Relaxed surfaces of AgCa3Pd12 (Im-3m)

Miller indices refer to the conventional cell with roughly a = 8.2 Å. A slab's termination, or an adsorbate's site, needn't be the most stable one. Unless it was free, the lattice is the bulk crystal's, which may come from another functional.

A (111) slab (5 Ag, 15 Ca and 60 Pd atoms), relaxed in r2SCAN+rVV10:
80
Lattice="11.4024 0 0 5.7012 9.8748 0 0 0 24.4018" pbc="T T F"
Ca 11.402 3.287 7.214
Ca 8.548 8.231 7.214
Ca 14.257 8.231 7.214
Pd 1.417 0.818 7.645
Pd 4.322 0.849 7.626
Pd 7.08 0.849 7.626
Pd 9.985 0.818 7.645
Pd 2.896 3.319 7.626
Ag 5.701 3.292 7.563
Pd 8.506 3.319 7.626
Pd 4.275 5.707 7.626
Pd 7.127 5.707 7.626
Pd 9.979 5.761 7.646
Pd 12.826 5.761 7.646
Pd 5.701 8.238 7.645
Pd 11.402 8.227 7.646
Pd 10.025 4.118 9.836
Pd 12.78 4.118 9.836
Pd 8.579 6.623 9.836
Pd 14.226 6.623 9.836
Pd 9.956 9.008 9.836
Pd 12.848 9.008 9.836
Ca 2.863 1.653 9.92
Pd 5.701 1.682 9.909
Ca 8.539 1.653 9.92
Pd 11.402 1.655 9.909
Pd 4.307 4.096 9.909
Pd 7.095 4.096 9.909
Ca 5.701 6.569 9.92
Ag 11.402 6.583 9.865
Pd 7.134 9.047 9.909
Pd 15.671 9.047 9.909
Pd 11.402 4.956 12.128
Pd 9.993 7.397 12.128
Pd 12.811 7.397 12.128
Ag 0 0 12.201
Pd 2.809 0 12.201
Ca 5.701 0 12.201
Pd 8.594 0 12.201
Pd 1.404 2.432 12.201
Pd 9.998 2.432 12.201
Ca 2.851 4.937 12.201
Ca 8.552 4.937 12.201
Pd 4.297 7.442 12.201
Pd 7.106 7.442 12.201
Pd 4.292 2.478 12.274
Pd 7.11 2.478 12.274
Pd 5.701 4.919 12.274
Pd 1.433 0.827 14.493
Pd 9.97 0.827 14.493
Ag 5.701 3.292 14.537
Ca 11.402 3.306 14.482
Pd 10.009 5.778 14.493
Pd 12.796 5.778 14.493
Pd 5.701 8.22 14.493
Ca 8.564 8.222 14.482
Pd 11.402 8.193 14.493
Ca 14.24 8.222 14.482
Pd 4.255 0.867 14.565
Pd 7.147 0.867 14.565
Pd 2.878 3.252 14.565
Pd 8.524 3.252 14.565
Pd 4.324 5.756 14.565
Pd 7.078 5.756 14.565
Pd 5.701 1.648 16.756
Pd 11.402 1.637 16.756
Pd 4.278 4.113 16.756
Pd 7.124 4.113 16.756
Pd 9.976 4.168 16.776
Pd 12.828 4.168 16.776
Pd 8.597 6.556 16.776
Ag 11.402 6.583 16.839
Pd 14.207 6.556 16.776
Pd 10.023 9.026 16.776
Pd 12.781 9.026 16.776
Pd 7.118 9.057 16.756
Pd 15.686 9.057 16.756
Ca 2.847 1.644 17.188
Ca 8.555 1.644 17.188
Ca 5.701 6.587 17.188

A (211) slab (4 Ag, 12 Ca and 48 Pd atoms), relaxed in r2SCAN+rVV10 with the first 24 atoms held:
64
Lattice="6.9825 0 0 0 11.4024 0 0 0 27.3762" pbc="T T F"
Pd 2.363 0 11.612
Ca 2.328 2.851 11.637
Ca 2.328 8.552 11.637
Pd 2.292 5.701 11.663
Pd 4.655 1.403 12.422
Pd 4.655 9.999 12.422
Pd 4.691 4.298 12.473
Pd 4.691 7.105 12.473
Ca 0 0 13.283
Pd 0 2.895 13.283
Ag 0 5.701 13.283
Pd 0 8.508 13.283
Pd 2.328 1.403 14.144
Pd 2.292 4.298 14.093
Pd 2.292 7.105 14.093
Pd 2.328 9.999 14.144
Ca 4.655 2.851 14.929
Pd 4.691 5.701 14.903
Ca 4.655 8.552 14.929
Pd 4.619 0 14.954
Pd 0 4.298 15.714
Pd 0 7.105 15.714
Pd 0.036 1.403 15.764
Pd 0.036 9.999 15.764
Pd 4.609 1.385 7.715
Pd 4.565 4.262 7.689
Pd 4.565 7.14 7.689
Pd 4.609 10.017 7.715
Ca 0.104 2.843 8.016
Ca 0.104 8.559 8.016
Pd 6.918 5.701 8.447
Pd 6.924 0 8.487
Pd 2.271 4.301 9.139
Pd 2.271 7.102 9.139
Pd 2.331 1.379 9.158
Pd 2.331 10.023 9.158
Pd 4.709 2.806 10.009
Pd 4.709 8.596 10.009
Ag 4.649 0 10.062
Ca 4.625 5.701 10.062
Pd 6.973 1.446 10.783
Pd 0.008 4.268 10.825
Pd 0.008 7.134 10.825
Pd 6.973 9.956 10.783
Ag 2.351 0 16.53
Ca 2.352 5.701 16.5
Pd 2.265 2.811 16.572
Pd 2.265 8.591 16.572
Pd 4.666 1.383 17.407
Pd 4.696 4.294 17.363
Pd 4.696 7.108 17.363
Pd 4.666 10.019 17.407
Pd 0.04 0 18.131
Pd 6.961 5.701 18.167
Ca 6.92 2.872 18.545
Ca 6.92 8.531 18.545
Pd 2.302 1.354 18.907
Pd 2.29 4.347 18.913
Pd 2.29 7.056 18.913
Pd 2.302 10.048 18.907
Pd 4.337 2.888 19.673
Ag 4.627 5.701 19.741
Pd 4.337 8.515 19.673
Ca 4.709 0 19.979

A (100) slab (3 Ag, 9 Ca and 36 Pd atoms), relaxed in r2SCAN+rVV10 with the first 16 atoms held:
48
Lattice="8.0627 0 0 0 8.0627 0 0 0 25.1295" pbc="T T F"
Pd 4.031 2.047 11.541
Pd 2.047 4.031 11.541
Pd 6.016 4.031 11.541
Pd 4.031 6.016 11.541
Pd 1.985 0 11.604
Pd 6.078 0 11.604
Pd 0 1.985 11.604
Pd 0 6.078 11.604
Ag 0 0 13.588
Ca 4.031 0 13.588
Pd 1.985 1.985 13.588
Pd 6.078 1.985 13.588
Ca 0 4.031 13.588
Ca 4.031 4.031 13.588
Pd 1.985 6.078 13.588
Pd 6.078 6.078 13.588
Pd 2.025 0 7.567
Pd 6.038 0 7.567
Pd 0 2.025 7.567
Pd 4.031 2.049 7.605
Pd 2.049 4.031 7.605
Pd 6.014 4.031 7.605
Pd 0 6.038 7.567
Pd 4.031 6.014 7.605
Ca 0 0 9.533
Ag 4.031 4.031 9.545
Ca 4.031 0 9.556
Pd 2.047 2.047 9.584
Pd 6.016 2.047 9.584
Ca 0 4.031 9.556
Pd 2.047 6.016 9.584
Pd 6.016 6.016 9.584
Pd 1.957 0 15.626
Pd 6.106 0 15.626
Pd 0 1.957 15.626
Pd 4.031 2.023 15.596
Pd 2.023 4.031 15.596
Pd 6.04 4.031 15.596
Pd 4.031 6.04 15.596
Pd 0 6.106 15.626
Pd 2.059 2.059 17.431
Pd 6.003 2.059 17.431
Pd 2.059 6.003 17.431
Pd 6.003 6.003 17.431
Ag 4.031 4.031 17.632
Ca 4.031 0 17.822
Ca 0 4.031 17.822
Ca 0 0 17.89

A (321) slab (5 Ag, 15 Ca and 60 Pd atoms), relaxed in r2SCAN+rVV10 with the first 28 atoms held:
80
Lattice="6.9825 0 0 -2.3275 17.4175 0 0 0 25.7943" pbc="T T F"
Ca 4.655 4.354 11.273
Pd 2.363 8.728 11.289
Ca 0 13.063 11.273
Pd 4.619 17.398 11.256
Pd 4.655 7.197 11.82
Pd 2.363 11.484 11.82
Pd 0.036 15.867 11.786
Pd 0 2.814 11.853
Pd 2.328 14.336 12.317
Ca 2.328 1.244 12.35
Pd 0 5.57 12.383
Ag 4.655 9.953 12.35
Pd 2.328 17.092 12.847
Pd 2.292 4.039 12.914
Pd -0.036 8.422 12.881
Pd 4.655 12.709 12.881
Pd 4.691 2.507 13.444
Ca 2.328 6.843 13.428
Pd -0.036 11.178 13.411
Ca 4.655 15.551 13.428
Pd 2.363 9.647 13.941
Pd 0 0.976 13.975
Pd 4.691 5.263 13.975
Pd 0 14.011 14.008
Ag 0 3.732 14.505
Pd 4.655 8.115 14.472
Ca 2.328 12.441 14.505
Pd 0 16.767 14.538
Pd 2.661 2.174 7.708
Pd 0.754 12.946 7.846
Pd 2.308 15.206 7.75
Ca 4.795 13.569 7.937
Pd 4.637 0.482 8.202
Ag 2.389 4.936 8.162
Pd -0.746 10.897 8.43
Ca 0.059 1.897 8.742
Pd 4.719 3.452 8.691
Pd 4.594 16.416 8.703
Pd 2.657 7.674 8.777
Ca 2.236 10.598 8.926
Pd -0.01 15.11 9.142
Pd 4.73 6.133 9.203
Pd 2.291 0.291 9.635
Pd 0.043 4.637 9.687
Pd 4.688 9.086 9.731
Pd 2.468 13.424 9.757
Ca 0.065 7.534 9.86
Pd 2.285 3.095 10.219
Pd 4.583 11.776 10.271
Ag 2.319 16.174 10.283
Pd 4.723 1.521 10.72
Pd 4.665 14.611 10.732
Pd 2.28 5.869 10.763
Pd 0.002 10.211 10.855
Pd -0.034 6.481 15.009
Pd 4.673 10.899 15.024
Pd 2.244 15.253 15.036
Pd 2.331 2.264 15.073
Ca 0.056 9.309 15.491
Pd 2.329 5.002 15.623
Pd 4.662 13.642 15.575
Ca 4.627 0.693 15.702
Pd 4.716 3.518 16.094
Pd -0.037 12.137 16.134
Pd 4.601 16.532 16.083
Pd 2.435 7.842 16.166
Pd 0.052 1.944 16.596
Pd 2.464 10.557 16.692
Ag -0.154 14.856 16.744
Ca 4.624 6.256 16.912
Pd 2.165 0.227 17.081
Pd 0.067 4.672 17.081
Pd 4.781 9.097 17.118
Pd 2.188 13.318 17.151
Pd 0.189 7.41 17.575
Pd 2.084 16.071 17.582
Ca 2.39 3.05 17.79
Ca 4.736 11.901 17.961
Pd 4.325 14.732 17.991
Pd 0.177 10.181 18.051
